Relaxed structures: In0.5Ga0.5Sb/In0.875Ga0.125As0.375Sb0.625 on In0.25Al0.75Sb(001)

Each layer is strained to the substrate's lattice, and an alloy is one quasirandom cell.

Bulk In0.875Ga0.125As0.375Sb0.625, strained in its (001) plane (6 As, 2 Ga, 14 In and 10 Sb atoms), relaxed in r2SCAN+rVV10:
32
Lattice="8.8459 0 0 0 8.8459 0 0 0 12.73" pbc="T T T"
In 0.12 4.415 0.885
Ga 4.316 4.407 0.889
Ga 4.409 0.02 0.973
In 8.843 0.016 0.989
As 2.311 0.031 2.358
As 6.525 0.048 2.352
As 2.318 4.383 2.366
Sb 6.547 4.395 2.358
In 2.258 6.634 3.766
In 2.252 2.197 3.93
In 6.599 6.75 3.867
In 6.604 2.112 4.026
As 0.034 2.167 5.453
As 4.395 2.167 5.511
Sb 0.037 6.665 5.458
Sb 4.392 6.664 5.535
In 0.003 4.32 7.008
In 4.424 4.315 7.029
In 0.1 0.091 7.122
In 4.324 0.095 7.143
As 2.218 0.033 8.717
Sb 6.627 0.03 8.732
Sb 2.219 4.399 8.723
Sb 6.63 4.393 8.724
In 2.25 2.108 10.328
In 2.25 6.746 10.289
In 6.586 6.633 10.406
In 6.586 2.214 10.453
Sb 0.035 2.18 11.99
Sb 0.033 6.673 11.988
Sb 4.374 2.186 12.154
Sb 4.377 6.663 12.158

A superlattice of the two layers (11 As, 16 Ga, 32 In and 37 Sb atoms), relaxed in r2SCAN:
96
Lattice="8.8459 0 0 0 8.8459 0 0 0 38.2284" pbc="T T T"
Ga 8.826 4.337 0.631
In 0.006 0.091 0.718
Ga 4.425 0.094 0.749
Ga 4.442 4.329 0.709
Sb 2.195 4.373 2.143
Sb 6.649 4.441 2.219
Sb 2.312 0.045 2.312
Sb 6.542 8.803 2.343
Ga 6.601 6.587 3.83
In 2.242 6.58 3.882
In 6.606 2.242 3.972
In 2.249 2.268 3.984
Sb 8.731 6.625 5.421
Sb 4.537 6.527 5.531
Sb 0.002 2.208 5.623
Sb 4.431 2.32 5.729
Ga 4.47 4.483 7.239
In 8.808 4.48 7.231
In 4.461 8.791 7.231
In 8.801 8.778 7.231
Sb 2.312 4.537 8.785
Sb 6.54 4.436 8.898
Sb 2.207 8.731 8.897
Sb 6.632 8.842 9.01
In 2.239 2.247 10.438
Ga 2.243 6.596 10.45
Ga 6.601 2.253 10.454
Ga 6.607 6.601 10.454
Sb 8.843 6.529 11.912
Sb 8.741 2.322 12.016
Sb 4.431 6.626 11.995
Sb 4.522 2.215 12.1
Ga 4.473 8.804 13.544
Ga 4.451 4.46 13.559
Ga 8.805 4.466 13.585
In 8.794 8.81 13.558
Sb 2.224 4.438 15.022
Sb 6.604 4.536 15.146
Sb 2.319 8.834 15.052
Sb 6.521 8.728 15.226
In 2.285 2.212 16.723
In 6.564 2.233 16.769
In 2.268 6.637 16.771
Ga 6.555 6.607 16.839
Sb 0.021 2.193 18.33
Sb 8.768 6.648 18.311
Sb 4.474 6.627 18.535
Sb 4.404 2.214 18.554
In 0.084 4.415 19.989
Ga 4.349 4.409 20.045
Ga 4.43 0.013 20.075
In 8.834 0.007 20.051
As 2.307 0.016 21.444
As 6.538 0.053 21.477
As 2.304 4.394 21.469
Sb 6.559 4.39 21.532
In 2.258 6.637 22.901
In 2.25 2.192 23.044
In 6.604 6.762 23.015
In 6.612 2.105 23.183
As 0.046 2.16 24.611
Sb 0.043 6.667 24.613
As 4.387 2.161 24.657
Sb 4.391 6.663 24.683
In 0.008 4.318 26.173
In 4.42 4.31 26.194
In 0.103 0.086 26.29
In 4.325 0.093 26.31
As 2.218 0.033 27.894
Sb 6.63 0.029 27.913
Sb 2.218 4.402 27.905
Sb 6.631 4.391 27.901
In 2.245 2.104 29.516
In 2.248 6.753 29.483
In 6.589 2.213 29.647
In 6.586 6.632 29.605
Sb 0.039 2.178 31.201
Sb 0.037 6.678 31.204
Sb 4.369 2.174 31.348
Sb 4.371 6.675 31.361
In 0.134 4.415 32.838
Ga 4.297 4.404 32.803
Ga 4.407 0.026 32.942
In 8.844 0.021 32.955
As 6.521 0.057 34.337
As 2.339 4.379 34.332
Sb 6.525 4.394 34.259
As 2.314 0.044 34.358
In 2.291 6.626 35.754
In 6.571 6.718 35.807
In 2.281 2.216 35.958
In 6.581 2.164 35.985
As 0.001 2.285 37.418
Sb 0.019 6.566 37.387
As 4.436 2.195 37.581
Sb 4.416 6.652 37.565
